Relaxed structures: Fm-3m PbTe(111) on Fm-3m ZrO2(111)

4 cells of PbTe(111) on 7 of ZrO2(111), with [10-1] along [2-31]; the film is strained by +3.3% and +3.3% in the plane and −4.2% along its normal. The learned potential PET-MAD placed the film on the substrate, for up to three pairs of terminations. DFT then relaxed up to 6 Å on each side of the interface, with the rest of the substrate held and the rest of the film rigid, and the same atoms of each slab alone.

The interface (98 O, 24 Pb, 24 Te and 49 Zr atoms), relaxed in r2SCAN+rVV10:
195
Lattice="-1.7963 9.3339 0 -7.1852 -6.2226 0 0 0 56" pbc="T T F"
O -7.182 -4.148 6.782
O -5.386 -1.037 6.782
O -1.793 -1.037 6.782
O -7.182 2.074 6.782
O -3.59 2.074 6.782
O -5.386 5.186 6.782
O -1.793 5.186 6.782
Zr -5.391 -3.12 7.576
Zr -7.187 -0.008 7.576
Zr -3.594 -0.008 7.576
Zr -5.391 3.103 7.576
Zr -1.798 3.103 7.576
Zr -3.594 6.214 7.576
Zr -1.798 9.326 7.576
O -7.183 -2.076 8.316
O -3.591 -2.076 8.316
O -5.387 1.035 8.316
O -1.794 1.035 8.316
O -7.183 4.146 8.316
O -3.591 4.146 8.316
O -1.794 7.258 8.316
O -5.388 -3.113 9.723
O -7.184 -0.002 9.723
O -3.592 -0.002 9.723
O -5.388 3.109 9.723
O -1.796 3.109 9.723
O -3.592 6.221 9.723
O -1.796 9.332 9.723
Zr -7.19 -2.076 10.469
Zr -3.597 -2.076 10.469
Zr -5.393 1.035 10.469
Zr -1.801 1.035 10.469
Zr -7.19 4.146 10.469
Zr -3.597 4.146 10.469
Zr -1.801 7.257 10.469
O -7.184 -4.15 11.198
O -5.388 -1.039 11.198
O -1.796 -1.039 11.198
O -7.184 2.073 11.198
O -3.592 2.072 11.198
O -5.388 5.184 11.198
O -1.796 5.184 11.198
O -7.185 -2.074 12.668
O -3.593 -2.074 12.668
O -5.389 1.037 12.668
O -1.796 1.037 12.668
O -7.185 4.148 12.668
O -3.593 4.148 12.668
O -1.796 7.26 12.668
Zr -7.185 -4.148 13.401
Zr -5.389 -1.037 13.401
Zr -1.796 -1.037 13.401
Zr -7.185 2.074 13.401
Zr -3.593 2.074 13.401
Zr -5.389 5.186 13.401
Zr -1.796 5.186 13.401
O -5.389 -3.111 14.134
O -7.185 0 14.134
O -3.593 0 14.134
O 0 0 14.134
O -5.389 3.111 14.134
O -1.796 3.111 14.134
O -3.593 6.223 14.134
O -7.185 -4.148 15.601
O -5.389 -1.037 15.601
O -1.796 -1.037 15.601
O -7.185 2.074 15.601
O -3.593 2.074 15.601
O -5.389 5.186 15.601
O -1.796 5.186 15.601
Zr -5.389 -3.111 16.335
Zr -7.185 0 16.335
Zr -3.593 0 16.335
Zr 0 0 16.335
Zr -5.389 3.111 16.335
Zr -1.796 3.111 16.335
Zr -3.593 6.223 16.335
O -7.185 -2.074 17.068
O -3.593 -2.074 17.068
O -5.389 1.037 17.068
O -1.796 1.037 17.068
O -7.185 4.148 17.068
O -3.593 4.148 17.068
O -1.796 7.26 17.068
O -5.389 -3.111 18.535
O -7.185 0 18.535
O -3.593 0 18.535
O 0 0 18.535
O -5.389 3.111 18.535
O -1.796 3.111 18.535
O -3.593 6.223 18.535
Zr -7.185 -2.074 19.268
Zr -3.593 -2.074 19.268
Zr -5.389 1.037 19.268
Zr -1.796 1.037 19.268
Zr -7.185 4.148 19.268
Zr -3.593 4.148 19.268
Zr -1.796 7.26 19.268
O -7.185 -4.148 20.001
O -5.389 -1.037 20.001
O -1.796 -1.037 20.001
O -7.185 2.074 20.001
O -3.593 2.074 20.001
O -5.389 5.186 20.001
O -1.796 5.186 20.001
O -7.181 -2.079 21.476
O -3.601 -2.077 21.477
O -5.395 1.04 21.493
O -1.791 1.043 21.478
O -7.193 4.146 21.483
O -3.591 4.14 21.475
O -1.785 7.268 21.471
Zr -7.18 -4.151 22.218
Zr -5.395 -1.04 22.211
Zr -1.797 -1.038 22.208
Zr -7.191 2.069 22.215
Zr -3.588 2.076 22.212
Zr -5.39 5.195 22.215
Zr -1.793 5.186 22.203
O -3.58 -0.009 22.934
O -3.579 6.222 22.918
O -5.388 -3.116 22.967
O -7.202 -0.011 22.962
O -0.017 -0.006 22.972
O -5.39 3.136 22.954
O -1.791 3.118 22.955
O -5.385 -1.026 24.343
O -7.177 2.071 24.349
O -3.595 2.06 24.349
O -7.186 -4.148 24.367
O -1.818 -1.074 24.376
O -5.359 5.228 24.381
O -1.824 5.185 24.371
Zr -5.41 -3.095 25.127
Zr -7.17 0.013 25.123
Zr -3.599 -0.027 25.073
Zr -8.975 3.109 25.114
Zr -5.4 3.133 25.074
Zr -1.793 3.099 25.092
Zr -3.538 6.202 25.077
O -7.176 4.142 25.848
O -7.185 -2.062 25.856
O -3.668 -2.016 25.934
O -5.403 1.038 25.873
O -1.776 1.032 25.862
O -3.6 4.1 25.886
O -1.776 7.264 25.875
Pb -3.598 1.489 28.311
Pb -4.349 6.209 28.27
Te -5.161 -3.641 29.463
Te -1.667 -0.547 29.602
Te -6.2 0.981 29.632
Te -2.533 4.031 29.622
Pb -4.449 -1.1 31.273
Pb -5.347 3.574 31.273
Pb -0.854 2.061 31.564
Pb -1.705 6.722 31.56
Te -7.068 -1.615 33.212
Te -3.42 1.512 33.209
Te -7.961 3.048 33.218
Te -4.33 6.175 33.226
Pb -5.263 -3.68 35.01
Pb -1.671 -0.569 35.01
Pb -6.162 0.987 35.01
Pb -2.569 4.098 35.01
Te -4.365 -1.087 36.809
Te -0.773 2.024 36.809
Te -5.263 3.579 36.809
Te -1.671 6.691 36.809
Pb -7.06 -1.606 38.607
Pb -3.467 1.505 38.607
Pb -7.958 3.061 38.607
Pb -4.365 6.172 38.607
Te -5.263 -3.68 40.406
Te -1.671 -0.569 40.406
Te -6.162 0.987 40.406
Te -2.569 4.098 40.406
Pb -4.365 -1.087 42.205
Pb -0.773 2.024 42.205
Pb -5.263 3.579 42.205
Pb -1.671 6.691 42.205
Te -7.06 -1.606 44.004
Te -3.467 1.505 44.004
Te -7.958 3.061 44.004
Te -4.365 6.172 44.004
Pb -1.602 -0.553 45.675
Pb -2.5 4.114 45.675
Pb -5.186 -3.665 45.973
Pb -6.084 1.002 45.973
Te -4.462 -1.108 47.68
Te -0.69 2.04 47.695
Te -5.36 3.559 47.68
Te -1.588 6.707 47.695
Pb -6.985 -1.589 49.132
Pb -7.883 3.078 49.132

The strained slab of Fm-3m PbTe(111) alone (24 Pb and 24 Te atoms), relaxed in r2SCAN+rVV10:
48
Lattice="-1.7963 9.3339 0 -7.1852 -6.2226 0 0 0 34.56" pbc="T T F"
Pb -4.141 1.6 6.838
Pb -5.039 6.267 6.838
Te -2.306 -0.468 8.212
Te -3.204 4.199 8.212
Te -5.768 -3.561 8.262
Te -6.666 1.106 8.262
Pb -5.002 -0.986 9.945
Pb -5.9 3.681 9.945
Pb -1.399 2.131 10.209
Pb -2.297 6.798 10.209
Te -7.668 -1.498 11.869
Te -3.985 1.625 11.9
Te -8.566 3.169 11.869
Te -4.883 6.292 11.9
Pb -5.839 -3.567 13.693
Pb -2.246 -0.456 13.693
Pb -6.737 1.099 13.693
Pb -3.144 4.211 13.693
Te -4.941 -0.975 15.492
Te -1.348 2.137 15.492
Te -5.839 3.692 15.492
Te -2.246 6.803 15.492
Pb -7.635 -1.493 17.291
Pb -4.043 1.618 17.291
Pb -8.533 3.174 17.291
Pb -4.941 6.285 17.291
Te -5.839 -3.567 19.089
Te -2.246 -0.456 19.089
Te -6.737 1.099 19.089
Te -3.144 4.211 19.089
Pb -4.941 -0.975 20.888
Pb -1.348 2.137 20.888
Pb -5.839 3.692 20.888
Pb -2.246 6.803 20.888
Te -7.635 -1.493 22.687
Te -4.043 1.618 22.687
Te -8.533 3.174 22.687
Te -4.941 6.285 22.687
Pb -2.177 -0.441 24.359
Pb -3.075 4.226 24.359
Pb -5.762 -3.552 24.656
Pb -6.66 1.115 24.656
Te -5.037 -0.995 26.363
Te -1.265 2.153 26.379
Te -5.936 3.672 26.363
Te -2.163 6.82 26.379
Pb -7.56 -1.476 27.815
Pb -8.459 3.191 27.815
